Relaxed structures from a DFT study of S on C's site at the coherent twin boundary on (111) in SiC (F-43m)

They can include metastable forms and reference structures, such as a clean host or a free molecule. Learned potentials proposed many of the starting structures, and made any amorphous part.

A guest at one site (C167SSi168), relaxed in r2SCAN:
336
Lattice="9.2414 -5.3355 0 0 10.671 0 0 0 35.2273" pbc="T T T"
C 7.682 -2.642 1.877
C 3.114 0.002 1.877
C 6.16 -0.001 1.875
C 9.24 0.007 1.879
C 7.685 2.636 1.876
C 1.559 2.695 1.877
C 4.613 2.663 1.879
C 3.08 5.335 1.875
C 6.126 5.337 1.876
S 9.239 5.334 1.881
C 1.554 7.973 1.877
C 4.627 7.998 1.879
Si 6.158 -3.553 2.519
Si 4.654 -0.901 2.519
Si 7.695 -0.859 2.514
Si 3.09 1.783 2.519
Si 6.133 1.756 2.514
Si 4.588 4.432 2.515
Si 1.547 4.48 2.519
Si 0.002 7.109 2.519
Si 3.104 7.093 2.514
Si 1.787 -1.032 2.61
Si 0 2.063 2.61
Si 7.453 4.302 2.613
C 6.163 -3.556 4.401
C 1.558 -0.896 4.432
C 4.63 -0.89 4.404
C 7.704 -0.882 4.403
C 0.004 1.797 4.432
C 3.084 1.78 4.402
C 6.16 1.776 4.404
C 4.618 4.446 4.404
C 7.689 4.439 4.432
C 1.544 4.454 4.404
C 0.003 7.115 4.401
C 3.089 7.112 4.403
Si 7.693 -4.44 5.038
Si 6.167 -1.774 5.034
Si 1.556 0.898 5.043
Si 4.624 0.885 5.034
Si 7.701 0.893 5.038
Si 3.079 3.562 5.034
Si 1.547 6.227 5.034
Si 4.624 6.222 5.038
Si 0.002 8.881 5.038
Si 3.112 -1.791 5.056
Si 6.14 3.545 5.056
Si 0.005 3.59 5.056
C 7.707 -4.443 6.918
C 3.091 -1.779 6.93
C 6.169 -1.777 6.919
C 1.546 0.892 6.92
C 4.625 0.891 6.919
C 7.706 0.894 6.92
C 0.005 3.566 6.93
C 3.085 3.559 6.919
C 6.16 3.556 6.93
C 1.546 6.23 6.919
C 4.628 6.226 6.92
C 0.006 8.895 6.918
Si 0.006 0.003 7.55
Si 4.632 -2.669 7.556
Si 7.706 -2.664 7.555
Si 3.088 0.003 7.554
Si 6.167 0.003 7.551
Si 1.547 2.672 7.554
Si 4.621 2.667 7.558
Si 7.706 2.669 7.554
Si 0.005 5.345 7.556
Si 3.087 5.338 7.551
Si 6.164 5.338 7.554
Si 1.547 8.005 7.555
C 4.629 -2.666 9.446
C 7.708 -2.665 9.444
C 0.006 0.003 9.441
C 3.086 0.003 9.444
C 6.167 0.003 9.443
C 1.546 2.671 9.444
C 4.625 2.67 9.447
C 7.707 2.671 9.444
C 0.006 5.34 9.446
C 3.086 5.338 9.443
C 6.168 5.338 9.444
C 1.546 8.007 9.444
Si 7.707 -4.444 10.07
Si 3.087 -1.776 10.07
Si 6.167 -1.776 10.071
Si 1.546 0.892 10.069
Si 4.626 0.891 10.071
Si 7.706 0.892 10.07
Si 0.006 3.56 10.07
Si 3.086 3.56 10.071
Si 6.166 3.559 10.07
Si 1.547 6.228 10.071
Si 4.627 6.227 10.07
Si 0.006 8.896 10.07
C 7.706 -4.445 11.954
C 3.085 -1.777 11.955
C 6.166 -1.777 11.955
C 1.544 0.891 11.954
C 4.625 0.891 11.955
C 7.705 0.891 11.955
C 0.004 3.559 11.955
C 3.084 3.559 11.955
C 6.165 3.559 11.955
C 1.545 6.227 11.955
C 4.625 6.226 11.955
C 0.004 8.895 11.954
Si 6.165 -3.556 12.582
Si 1.544 -0.888 12.582
Si 4.625 -0.888 12.583
Si 7.705 -0.887 12.583
Si 0.004 1.78 12.582
Si 3.084 1.78 12.582
Si 6.165 1.78 12.583
Si 1.544 4.448 12.583
Si 4.625 4.448 12.583
Si 7.705 4.448 12.582
Si 0.004 7.116 12.582
Si 3.085 7.116 12.583
C 6.164 -3.556 14.468
C 1.543 -0.888 14.467
C 4.624 -0.888 14.468
C 7.704 -0.888 14.468
C 0.003 1.78 14.467
C 3.083 1.779 14.468
C 6.164 1.78 14.468
C 1.543 4.447 14.468
C 4.624 4.447 14.468
C 7.704 4.447 14.468
C 0.003 7.115 14.468
C 3.083 7.115 14.468
Si 4.623 -2.667 15.095
Si 7.704 -2.667 15.095
Si 0.003 0.001 15.095
Si 3.083 0.001 15.095
Si 6.164 0.001 15.095
Si 1.543 2.669 15.095
Si 4.623 2.669 15.095
Si 7.704 2.669 15.095
Si 0.003 5.337 15.095
Si 3.083 5.336 15.095
Si 6.164 5.336 15.095
Si 1.543 8.004 15.095
C 4.622 -2.668 16.98
C 7.703 -2.668 16.98
C 0.001 0 16.98
C 3.082 0 16.98
C 6.162 0 16.98
C 1.542 2.668 16.98
C 4.622 2.668 16.98
C 7.703 2.668 16.98
C 0.001 5.336 16.98
C 3.082 5.336 16.98
C 6.162 5.336 16.98
C 1.542 8.004 16.98
Si 7.702 -4.446 17.607
Si 3.082 -1.778 17.607
Si 6.162 -1.778 17.607
Si 1.541 0.889 17.607
Si 4.622 0.889 17.607
Si 7.702 0.889 17.608
Si 0.001 3.557 17.607
Si 3.082 3.557 17.607
Si 6.162 3.557 17.607
Si 1.541 6.225 17.607
Si 4.622 6.225 17.608
Si 0.001 8.893 17.607
C 7.701 -4.447 19.493
C 3.08 -1.779 19.493
C 6.161 -1.779 19.493
C 1.54 0.889 19.493
C 4.621 0.889 19.493
C 7.701 0.889 19.493
C 0 3.556 19.493
C 3.08 3.556 19.493
C 6.161 3.556 19.493
C 1.54 6.224 19.493
C 4.621 6.224 19.493
C 0 8.892 19.493
Si 6.161 -3.558 20.12
Si 1.54 -0.89 20.12
Si 4.62 -0.89 20.12
Si 7.701 -0.89 20.12
Si 0 1.778 20.12
Si 3.08 1.778 20.12
Si 6.161 1.778 20.12
Si 1.54 4.446 20.12
Si 4.62 4.446 20.12
Si 7.701 4.446 20.12
Si 0 7.113 20.12
Si 3.08 7.113 20.12
C 9.24 -3.558 22.006
C 4.619 -0.891 22.006
C 7.7 -0.891 22.006
C 3.079 1.777 22.006
C 6.159 1.777 22.006
C 9.24 1.777 22.006
C 1.539 4.445 22.006
C 4.619 4.445 22.006
C 7.7 4.445 22.006
C 3.079 7.113 22.006
C 6.159 7.113 22.006
C 1.539 9.78 22.006
Si 7.699 -2.669 22.632
Si 3.079 -0.001 22.632
Si 6.159 -0.001 22.632
Si 9.24 -0.001 22.632
Si 1.539 2.666 22.632
Si 4.619 2.666 22.632
Si 7.699 2.666 22.632
Si 3.079 5.334 22.632
Si 6.159 5.334 22.632
Si 9.24 5.334 22.632
Si 1.538 8.002 22.632
Si 4.619 8.002 22.632
C 7.698 -2.67 24.517
C 3.078 -0.002 24.517
C 6.158 -0.002 24.517
C 9.238 -0.002 24.517
C 1.537 2.666 24.517
C 4.618 2.666 24.517
C 7.698 2.665 24.517
C 3.077 5.333 24.517
C 6.158 5.334 24.517
C 9.238 5.333 24.517
C 1.537 8.001 24.517
C 4.618 8.001 24.517
Si 6.157 -1.781 25.149
Si 9.238 -1.781 25.149
Si 1.537 0.887 25.149
Si 4.618 0.887 25.149
Si 7.698 0.887 25.149
Si 3.077 3.555 25.149
Si 6.158 3.555 25.149
Si 9.238 3.555 25.149
Si 1.537 6.222 25.149
Si 4.617 6.223 25.149
Si 7.698 6.222 25.149
Si 3.077 8.89 25.149
C 6.155 -1.781 27.04
C 9.237 -1.782 27.039
C 1.536 0.886 27.04
C 4.617 0.886 27.04
C 7.696 0.885 27.04
C 3.076 3.554 27.04
C 6.157 3.554 27.039
C 9.237 3.554 27.04
C 1.535 6.221 27.04
C 4.615 6.222 27.04
C 7.696 6.222 27.04
C 3.075 8.89 27.039
Si 7.696 -2.671 27.664
Si 3.076 -0.003 27.665
Si 6.156 -0.003 27.667
Si 9.236 -0.005 27.665
Si 1.536 2.665 27.665
Si 4.617 2.665 27.665
Si 7.696 2.664 27.665
Si 3.076 5.333 27.667
Si 6.155 5.333 27.665
Si 9.237 5.333 27.664
Si 1.535 8 27.664
Si 4.614 8.001 27.665
C 7.694 -2.671 29.55
C 9.235 -0.007 29.55
C 4.618 2.666 29.55
C 1.534 7.998 29.55
C 4.612 8.001 29.55
C 3.076 -0.003 29.55
C 6.155 -0.004 29.553
C 1.536 2.664 29.55
C 7.696 2.662 29.55
C 3.075 5.332 29.553
C 6.154 5.333 29.55
C 9.236 5.332 29.55
Si 9.235 -3.558 30.172
Si 4.615 -0.892 30.18
Si 7.695 -0.894 30.179
Si 3.08 1.778 30.172
Si 6.155 1.775 30.179
Si 9.236 1.77 30.172
Si 1.535 4.442 30.18
Si 4.615 4.442 30.179
Si 7.694 4.442 30.172
Si 3.073 7.11 30.179
Si 6.152 7.113 30.172
Si 1.536 9.776 30.172
C 9.235 -3.558 32.062
C 4.615 -0.892 32.068
C 7.695 -0.894 32.068
C 3.085 1.781 32.059
C 6.156 1.775 32.068
C 9.236 1.764 32.058
C 1.535 4.442 32.068
C 4.615 4.443 32.068
C 7.693 4.441 32.061
C 3.073 7.111 32.068
C 6.146 7.116 32.058
C 1.537 9.776 32.062
Si 6.152 -1.779 32.693
Si 9.238 -1.777 32.692
Si 1.55 0.895 32.66
Si 4.618 0.884 32.693
Si 7.694 0.883 32.694
Si 9.234 3.537 32.657
Si 3.075 3.557 32.693
Si 6.154 3.553 32.692
Si 1.536 6.217 32.693
Si 4.612 6.221 32.694
Si 7.68 6.228 32.657
Si 3.08 8.888 32.692
C 6.157 -1.781 34.585
C 9.238 -1.777 34.586
C 1.556 0.898 34.56
C 4.617 0.885 34.585
C 7.696 0.886 34.584
C 9.236 3.531 34.56
C 3.076 3.555 34.585
C 6.153 3.552 34.586
C 1.537 6.222 34.585
C 4.616 6.222 34.584
C 7.676 6.233 34.56
C 3.08 8.888 34.586
Si 9.239 5.334 34.916
Si 7.699 -2.655 35.208
Si 3.088 -0.009 35.204
Si 6.16 -0.001 35.209
Si 9.236 0.005 35.213
Si 1.536 2.678 35.204
Si 4.611 2.662 35.217
Si 7.683 2.655 35.204
Si 3.079 5.335 35.209
Si 6.141 5.326 35.203
Si 1.551 7.994 35.208
Si 4.623 7.995 35.214

A guest at one site (C167SSi168), relaxed in r2SCAN:
336
Lattice="9.2414 -5.3355 0 0 10.671 0 0 0 35.2273" pbc="T T T"
C 4.623 -2.668 1.877
C 7.703 -2.668 1.877
C 0.002 0 1.877
C 3.083 0 1.877
C 6.163 0 1.876
C 1.542 2.668 1.877
C 4.623 2.668 1.877
C 7.703 2.668 1.877
C 0.002 5.335 1.877
C 3.083 5.335 1.876
C 6.163 5.335 1.877
C 1.542 8.003 1.877
Si 6.163 -3.557 2.503
Si 1.543 -0.889 2.503
Si 4.623 -0.889 2.502
Si 7.704 -0.889 2.502
Si 0.002 1.778 2.503
Si 3.083 1.778 2.503
Si 6.163 1.778 2.502
Si 1.543 4.446 2.502
Si 4.623 4.446 2.502
Si 7.704 4.446 2.503
Si 0.002 7.114 2.503
Si 3.083 7.114 2.502
C 6.164 -3.556 4.389
C 1.544 -0.889 4.39
C 4.624 -0.889 4.389
C 7.705 -0.889 4.389
C 0.004 1.779 4.39
C 3.084 1.779 4.389
C 6.165 1.779 4.389
C 1.544 4.447 4.389
C 4.624 4.447 4.389
C 7.705 4.447 4.389
C 0.004 7.115 4.389
C 3.084 7.115 4.389
Si 7.705 -4.446 5.015
Si 3.085 -1.778 5.015
Si 6.165 -1.778 5.015
Si 1.544 0.89 5.015
Si 4.625 0.89 5.015
Si 7.705 0.89 5.015
Si 0.004 3.558 5.015
Si 3.084 3.558 5.015
Si 6.165 3.558 5.015
Si 1.544 6.225 5.015
Si 4.624 6.225 5.015
Si 0.004 8.893 5.015
C 7.706 -4.445 6.901
C 3.086 -1.777 6.901
C 6.166 -1.777 6.901
C 1.546 0.891 6.902
C 4.626 0.89 6.901
C 7.706 0.891 6.901
C 0.005 3.559 6.901
C 3.086 3.559 6.901
C 6.166 3.558 6.901
C 1.546 6.226 6.901
C 4.626 6.226 6.901
C 0.005 8.894 6.901
Si 4.628 -2.667 7.532
Si 7.707 -2.665 7.531
Si 0.005 0.002 7.531
Si 3.087 0.001 7.531
Si 6.166 0.002 7.533
Si 1.546 2.67 7.531
Si 4.625 2.669 7.531
Si 7.706 2.669 7.532
Si 0.006 5.339 7.532
Si 3.086 5.337 7.533
Si 6.166 5.337 7.532
Si 1.546 8.004 7.531
C 4.631 -2.667 9.423
C 7.709 -2.664 9.423
C 0.007 0.002 9.424
C 3.089 0.001 9.423
C 6.168 0.002 9.426
C 1.547 2.672 9.423
C 4.625 2.669 9.423
C 7.707 2.67 9.424
C 0.007 5.341 9.423
C 3.087 5.338 9.426
C 6.167 5.337 9.424
C 1.549 8.005 9.423
Si 7.707 -4.442 10.044
Si 3.092 -1.779 10.043
Si 1.549 0.893 10.043
Si 0.007 3.564 10.043
Si 6.163 3.557 10.044
Si 0.008 8.893 10.044
Si 6.169 -1.776 10.051
Si 4.628 0.892 10.051
Si 7.708 0.892 10.051
Si 3.088 3.56 10.051
Si 1.548 6.228 10.051
Si 4.628 6.227 10.051
C 7.706 -4.442 11.932
C 3.098 -1.781 11.929
C 6.17 -1.776 11.939
C 1.551 0.894 11.931
C 4.628 0.891 11.939
C 7.708 0.893 11.938
C 0.008 3.571 11.929
C 3.088 3.56 11.939
C 6.159 3.554 11.93
C 1.549 6.229 11.939
C 4.629 6.227 11.938
C 0.008 8.892 11.932
Si 1.563 -0.894 12.53
Si 0.009 1.798 12.53
Si 7.694 4.44 12.532
Si 6.164 -3.553 12.565
Si 4.631 -0.887 12.567
Si 7.708 -0.883 12.566
Si 3.09 1.782 12.564
Si 6.169 1.778 12.566
Si 1.549 4.452 12.567
Si 4.625 4.451 12.566
Si 0.006 7.112 12.565
Si 3.091 7.114 12.566
C 1.568 -0.898 14.431
C 0.008 1.804 14.431
C 7.688 4.437 14.431
C 6.164 -3.553 14.457
C 4.628 -0.887 14.456
C 7.708 -0.887 14.457
C 3.091 1.783 14.457
C 6.169 1.78 14.457
C 1.548 4.449 14.456
C 4.627 4.45 14.457
C 0.006 7.112 14.457
C 3.087 7.116 14.457
Si 0.006 0.002 14.792
Si 4.621 -2.66 15.087
Si 7.694 -2.659 15.081
Si 3.103 0.009 15.078
Si 6.165 0.001 15.083
Si 1.561 2.68 15.077
Si 4.633 2.673 15.09
Si 7.708 2.657 15.078
Si 0.008 5.329 15.087
Si 3.085 5.336 15.083
Si 6.157 5.345 15.078
Si 1.545 7.99 15.081
C 4.618 -2.663 16.978
C 7.69 -2.638 16.975
S 0.005 0.002 16.981
C 3.119 -0.002 16.975
C 6.165 0 16.973
C 7.686 2.64 16.976
C 1.559 2.699 16.975
C 4.631 2.672 16.977
C 0.004 5.328 16.977
C 3.084 5.336 16.973
C 6.131 5.333 16.976
C 1.562 7.977 16.975
Si 3.086 -1.783 17.62
Si 6.141 -1.757 17.615
Si 4.657 0.903 17.616
Si 7.697 0.855 17.62
Si 0.001 3.562 17.62
Si 3.112 3.579 17.616
Si 6.155 3.552 17.62
Si 1.55 6.194 17.615
Si 4.591 6.236 17.62
Si 7.457 -4.303 17.712
Si 1.792 1.033 17.714
Si 0.004 8.608 17.712
C 6.156 -1.777 19.502
C 1.555 0.896 19.531
C 4.626 0.89 19.502
C 7.7 0.882 19.503
C 0 3.556 19.5
C 3.085 3.559 19.502
C 6.16 3.555 19.5
C 1.541 6.217 19.502
C 4.615 6.226 19.503
C 7.686 6.231 19.531
C -0.001 8.874 19.531
C 3.081 8.891 19.5
Si 1.552 -0.896 20.139
Si 4.619 -0.887 20.139
Si 7.697 -0.892 20.134
Si 0.001 1.79 20.139
Si 6.166 1.774 20.135
Si 1.543 4.442 20.139
Si 7.688 4.437 20.144
Si 4.62 4.451 20.135
Si 3.077 7.11 20.135
Si 9.238 1.745 20.157
Si 3.103 1.79 20.157
Si 6.131 7.126 20.157
C 9.238 -3.56 22.018
C 4.616 -0.891 22.019
C 7.697 -0.895 22.019
C 3.083 1.779 22.03
C 6.159 1.776 22.019
C 9.238 1.769 22.03
C 1.537 4.441 22.019
C 4.619 4.444 22.019
C 7.698 4.443 22.019
C 3.075 7.112 22.019
C 6.152 7.114 22.03
C 1.537 9.778 22.018
Si 3.08 -0.004 22.648
Si 6.156 -0.004 22.646
Si 1.538 2.667 22.648
Si 7.697 2.664 22.648
Si 3.076 5.332 22.646
Si 6.156 5.332 22.648
Si 9.237 5.332 22.645
Si 7.696 -2.67 22.651
Si 9.239 -0.01 22.651
Si 4.623 2.667 22.653
Si 1.537 7.998 22.651
Si 4.612 8.004 22.651
C 7.697 -2.672 24.533
C 3.075 -0.004 24.533
C 6.157 -0.004 24.531
C 9.237 -0.006 24.534
C 1.536 2.663 24.533
C 4.618 2.665 24.535
C 7.697 2.664 24.533
C 3.076 5.332 24.531
C 6.157 5.332 24.533
C 9.237 5.332 24.53
C 1.536 8 24.533
C 4.614 8 24.534
Si 6.156 -1.782 25.163
Si 9.237 -1.783 25.165
Si 1.536 0.885 25.164
Si 4.617 0.886 25.163
Si 7.697 0.885 25.164
Si 3.077 3.554 25.163
Si 6.157 3.554 25.165
Si 9.237 3.554 25.163
Si 1.536 6.221 25.163
Si 4.616 6.221 25.164
Si 7.697 6.221 25.163
Si 3.075 8.889 25.165
C 6.157 -1.782 27.055
C 9.237 -1.782 27.056
C 1.536 0.886 27.055
C 4.617 0.886 27.055
C 7.697 0.886 27.055
C 3.076 3.554 27.055
C 6.157 3.554 27.056
C 9.237 3.554 27.055
C 1.536 6.221 27.055
C 4.617 6.221 27.055
C 7.697 6.221 27.055
C 3.076 8.889 27.056
Si 7.697 -2.671 27.679
Si 3.077 -0.003 27.68
Si 6.157 -0.003 27.679
Si 9.238 -0.003 27.68
Si 1.537 2.664 27.68
Si 4.617 2.664 27.679
Si 7.698 2.665 27.68
Si 3.077 5.332 27.679
Si 6.157 5.332 27.68
Si 9.238 5.332 27.679
Si 1.536 8 27.679
Si 4.617 8 27.68
C 7.699 -2.67 29.566
C 3.078 -0.002 29.566
C 6.159 -0.003 29.566
C 9.239 -0.003 29.566
C 1.538 2.665 29.566
C 4.618 2.665 29.565
C 7.699 2.665 29.566
C 3.078 5.333 29.566
C 6.159 5.333 29.566
C 9.239 5.333 29.566
C 1.538 8.001 29.566
C 4.618 8.001 29.566
Si 9.239 -3.559 30.192
Si 4.619 -0.892 30.192
Si 7.699 -0.892 30.192
Si 3.078 1.776 30.192
Si 6.159 1.776 30.192
Si 9.239 1.776 30.192
Si 1.538 4.444 30.192
Si 4.619 4.444 30.192
Si 7.699 4.444 30.192
Si 3.078 7.112 30.192
Si 6.159 7.112 30.192
Si 1.538 9.779 30.192
C 4.62 -0.891 32.079
C 7.7 -0.891 32.079
C -0.001 1.777 32.079
C 3.08 1.777 32.079
C 6.16 1.777 32.079
C 1.539 4.444 32.079
C 4.62 4.444 32.079
C 7.7 4.444 32.079
C -0.001 7.112 32.079
C 3.08 7.112 32.079
C 6.16 7.112 32.079
C 1.539 9.78 32.079
Si 6.16 -1.78 32.705
Si 1.54 0.888 32.705
Si 4.62 0.888 32.705
Si 7.701 0.888 32.705
Si -0.001 3.555 32.705
Si 3.08 3.555 32.705
Si 6.16 3.555 32.705
Si 1.54 6.223 32.705
Si 4.62 6.223 32.705
Si 7.701 6.223 32.705
Si -0.001 8.891 32.705
Si 3.08 8.891 32.705
C 7.702 -4.447 34.591
C 3.081 -1.779 34.591
C 6.162 -1.779 34.591
C 1.541 0.888 34.591
C 4.621 0.888 34.591
C 7.702 0.888 34.591
C 0.001 3.556 34.591
C 3.081 3.556 34.591
C 6.161 3.556 34.591
C 1.541 6.224 34.591
C 4.621 6.224 34.591
C 0.001 8.892 34.591
Si 4.622 -2.669 35.217
Si 7.702 -2.669 35.217
Si 0.001 -0.001 35.217
Si 3.081 -0.001 35.217
Si 6.162 -0.001 35.217
Si 1.541 2.667 35.217
Si 4.622 2.667 35.217
Si 7.702 2.667 35.217
Si 0.001 5.335 35.217
Si 3.081 5.335 35.217
Si 6.162 5.335 35.217
Si 1.541 8.002 35.217
